Relaxed structures: Im-3m Li(100) on Cmcm SrSn(010)

12 cells of Li(100) on 6 of SrSn(010), with [001] along [100]; the film is strained by −2.7% and −2.9% in the plane and +5.6% along its normal. The learned potential PET-MAD placed the film on the substrate, for up to three pairs of terminations. DFT then relaxed up to 6 Å on each side of the interface, with the rest of the substrate held and the rest of the film rigid, and the same atoms of each slab alone.

The interface (Li84Sn24Sr24), relaxed in r2SCAN+rVV10:
132
Lattice="0 10.1416 0 -13.4987 0 0 0 0 35.84" pbc="T T F"
Sr -12.372 2.539 6.692
Sr -7.873 2.539 6.692
Sr -3.373 2.539 6.692
Sr -12.372 7.61 6.692
Sr -7.873 7.61 6.692
Sr -3.373 7.61 6.692
Sn -10.124 0.001 7.203
Sn -5.625 0.001 7.203
Sn -1.125 0.001 7.203
Sn -10.124 5.072 7.203
Sn -5.625 5.072 7.203
Sn -1.125 5.072 7.203
Sn -12.373 0.001 9.159
Sn -7.873 0.001 9.159
Sn -3.374 0.001 9.159
Sn -12.373 5.072 9.159
Sn -7.873 5.072 9.159
Sn -3.374 5.072 9.159
Sr -10.125 2.537 9.867
Sr -5.625 2.537 9.867
Sr -1.126 2.537 9.867
Sr -10.125 7.607 9.867
Sr -5.625 7.607 9.867
Sr -1.126 7.607 9.867
Sr -12.375 0.016 12.595
Sr -7.872 0.016 12.598
Sr -3.374 0.015 12.615
Sr -12.37 5.076 12.582
Sr -7.877 5.075 12.584
Sr -3.375 5.077 12.604
Sn -10.122 2.545 13.214
Sn -10.123 7.618 13.192
Sn -5.604 2.553 13.278
Sn -1.145 2.553 13.272
Sn -5.599 7.612 13.26
Sn -1.15 7.612 13.256
Sn -12.364 7.648 15.122
Sn -7.884 7.65 15.127
Sn -12.363 2.518 15.155
Sn -7.886 2.517 15.165
Sn -3.373 2.551 15.27
Sn -3.374 7.621 15.257
Sr -10.127 0.004 15.837
Sr -5.614 0.01 15.8
Sr -1.131 0.01 15.8
Sr -10.125 5.095 15.805
Sr -5.668 5.092 15.796
Sr -1.08 5.092 15.798
Li -12.202 3.037 17.894
Li -8.056 3.053 17.904
Li -12.204 7.246 17.871
Li -8.059 7.248 17.877
Li -4.797 2.769 18.085
Li -1.986 2.752 18.065
Li -4.8 7.448 18.084
Li -1.997 7.456 18.061
Li -12.349 0.107 18.529
Li -7.898 0.121 18.513
Li -1.914 0.046 19.128
Li -4.817 0.052 19.12
Li -10.135 5.165 19.592
Li -6.604 5.149 19.716
Li -0.158 5.141 19.71
Li -10.127 1.819 19.837
Li -3.375 5.118 19.791
Li -10.126 8.499 19.811
Li -6.625 1.959 20.32
Li -0.131 1.972 20.308
Li -6.66 8.342 20.279
Li -0.106 8.312 20.269
Li -3.371 1.976 20.642
Li -3.378 8.271 20.622
Li -11.809 0.075 21.842
Li -8.458 0.079 21.849
Li -11.753 3.581 21.832
Li -8.5 3.583 21.828
Li -11.749 6.735 21.841
Li -8.506 6.734 21.837
Li -5.092 3.645 22.038
Li -1.658 3.642 22.046
Li -5.117 6.668 22.033
Li -1.645 6.664 22.038
Li -5.084 0.063 22.121
Li -1.664 0.059 22.119
Li -10.127 1.771 23.832
Li -6.752 1.771 23.832
Li -3.377 1.771 23.832
Li -0.003 1.771 23.832
Li -10.127 5.152 23.832
Li -6.752 5.152 23.832
Li -3.377 5.152 23.832
Li -0.003 5.152 23.832
Li -10.127 8.532 23.832
Li -6.752 8.532 23.832
Li -3.377 8.532 23.832
Li -0.003 8.532 23.832
Li -11.815 0.085 25.613
Li -8.44 0.085 25.613
Li -5.066 0.085 25.613
Li -1.691 0.085 25.613
Li -11.815 3.466 25.613
Li -8.44 3.466 25.613
Li -5.066 3.466 25.613
Li -1.691 3.466 25.613
Li -11.815 6.846 25.613
Li -8.44 6.846 25.613
Li -5.066 6.846 25.613
Li -1.691 6.846 25.613
Li -10.127 1.782 27.412
Li -6.752 1.782 27.412
Li -3.377 1.782 27.412
Li -0.003 1.782 27.412
Li -10.127 5.162 27.412
Li -6.752 5.162 27.412
Li -3.377 5.162 27.412
Li -0.003 5.162 27.412
Li -10.127 8.543 27.412
Li -6.752 8.543 27.412
Li -3.377 8.543 27.412
Li -0.003 8.543 27.412
Li -11.814 0.094 29.348
Li -8.44 0.094 29.348
Li -5.065 0.094 29.348
Li -1.69 0.094 29.348
Li -11.814 3.475 29.348
Li -8.44 3.475 29.348
Li -5.065 3.475 29.348
Li -1.69 3.475 29.348
Li -11.814 6.855 29.348
Li -8.44 6.855 29.348
Li -5.065 6.855 29.348
Li -1.69 6.855 29.348

The strained slab of Im-3m Li(100) alone (Li84), relaxed in r2SCAN+rVV10:
84
Lattice="0 10.1416 0 -13.4987 0 0 0 0 25.6" pbc="T T F"
Li -11.811 0.098 7.285
Li -8.437 0.098 7.285
Li -5.062 0.098 7.285
Li -1.687 0.098 7.285
Li -11.811 3.479 7.285
Li -8.437 3.479 7.285
Li -5.062 3.479 7.285
Li -1.687 3.479 7.285
Li -11.811 6.859 7.285
Li -8.437 6.859 7.285
Li -5.062 6.859 7.285
Li -1.687 6.859 7.285
Li -10.124 1.786 9.22
Li -6.749 1.786 9.22
Li -3.374 1.786 9.22
Li 0 1.786 9.22
Li -10.124 5.167 9.22
Li -6.749 5.167 9.22
Li -3.374 5.167 9.22
Li 0 5.167 9.22
Li -10.124 8.547 9.22
Li -6.749 8.547 9.22
Li -3.374 8.547 9.22
Li 0 8.547 9.22
Li -11.811 0.09 11.021
Li -8.437 0.09 11.021
Li -5.062 0.09 11.021
Li -1.687 0.09 11.021
Li -11.811 3.471 11.021
Li -8.437 3.471 11.021
Li -5.062 3.471 11.021
Li -1.687 3.471 11.021
Li -11.811 6.851 11.021
Li -8.437 6.851 11.021
Li -5.062 6.851 11.021
Li -1.687 6.851 11.021
Li -10.123 1.776 12.799
Li -6.749 1.776 12.799
Li -3.374 1.776 12.799
Li 0.001 1.776 12.799
Li -10.123 5.156 12.799
Li -6.749 5.156 12.799
Li -3.374 5.156 12.799
Li 0.001 5.156 12.799
Li -10.123 8.537 12.799
Li -6.749 8.537 12.799
Li -3.374 8.537 12.799
Li 0.001 8.537 12.799
Li -11.812 0.09 14.58
Li -8.437 0.09 14.58
Li -5.062 0.09 14.58
Li -1.688 0.09 14.58
Li -11.812 3.471 14.58
Li -8.437 3.471 14.58
Li -5.062 3.471 14.58
Li -1.688 3.471 14.58
Li -11.812 6.851 14.58
Li -8.437 6.851 14.58
Li -5.062 6.851 14.58
Li -1.688 6.851 14.58
Li -10.123 1.787 16.38
Li -6.749 1.787 16.38
Li -3.374 1.787 16.38
Li 0.001 1.787 16.38
Li -10.123 5.167 16.38
Li -6.749 5.167 16.38
Li -3.374 5.167 16.38
Li 0.001 5.167 16.38
Li -10.123 8.548 16.38
Li -6.749 8.548 16.38
Li -3.374 8.548 16.38
Li 0.001 8.548 16.38
Li -11.811 0.099 18.315
Li -8.436 0.099 18.315
Li -5.062 0.099 18.315
Li -1.687 0.099 18.315
Li -11.811 3.479 18.315
Li -8.436 3.479 18.315
Li -5.062 3.479 18.315
Li -1.687 3.479 18.315
Li -11.811 6.86 18.315
Li -8.436 6.86 18.315
Li -5.062 6.86 18.315
Li -1.687 6.86 18.315
